Relaxed point defects in Mg2RhNiAs2 (Pmn21)

Each is one defect in a periodic cell, named by the atoms that it adds and removes. Nearby atoms may have rearranged, and its site needn't be the most stable one. Unless it was free, the lattice is the bulk crystal's, which may come from another functional.

One Mg vacancy (As16Mg15Ni8Rh8), relaxed in r2SCAN:
47
Lattice="0 6.4934 -7.158 0 6.4934 7.158 8.1003 -6.4934 0" pbc="T T T"
As 4.07 3.38 -6.341
Mg 6.091 1.483 -5.974
Mg 2.022 4.804 -4.955
As 0 6.767 -4.467
Ni 4.088 2.617 -4.015
Ni 0 9.049 -4.037
Rh 6.076 0.645 -3.165
Rh 2.025 7.139 -3.165
As 2.028 3.15 -2.769
As 6.124 3.152 -2.769
Mg 0 4.968 -2.288
Mg 4.041 4.97 -2.347
Mg 0 1.608 -1.426
Mg 4.061 1.692 -1.371
Mg 4.04 8.186 -1.371
Mg 0 8.256 -1.372
As 1.94 -0.388 -1.015
As 6.16 6.105 -1.015
As 6.071 -0.268 -0.866
As 2.029 6.226 -0.866
Ni 6.089 -2.597 -0.427
Ni 6.029 3.839 -0.448
Ni 2.011 3.897 -0.427
Ni 2.071 10.333 -0.448
Rh 3.967 -0.626 0.363
Rh 4.134 5.868 0.363
Rh 0 12.379 0.431
Rh 0 5.859 0.478
As 0 3.35 0.793
As 4.03 3.38 0.817
As 0 9.889 0.796
Mg 2.009 1.483 1.184
Mg 6.107 1.546 1.258
Mg 1.993 8.039 1.258
Mg 6.078 4.804 2.203
Mg 6.111 -1.69 2.258
Mg 1.99 4.804 2.258
As 4.026 0.302 2.644
As 4.075 6.795 2.644
As 0 6.754 2.782
Ni 4.012 2.617 3.143
Ni 0 9.102 3.125
Rh 6.029 0.695 3.955
Rh 2.072 7.188 3.955
As 6.072 3.15 4.389
As 1.977 3.152 4.389
Mg 4.059 4.97 4.811
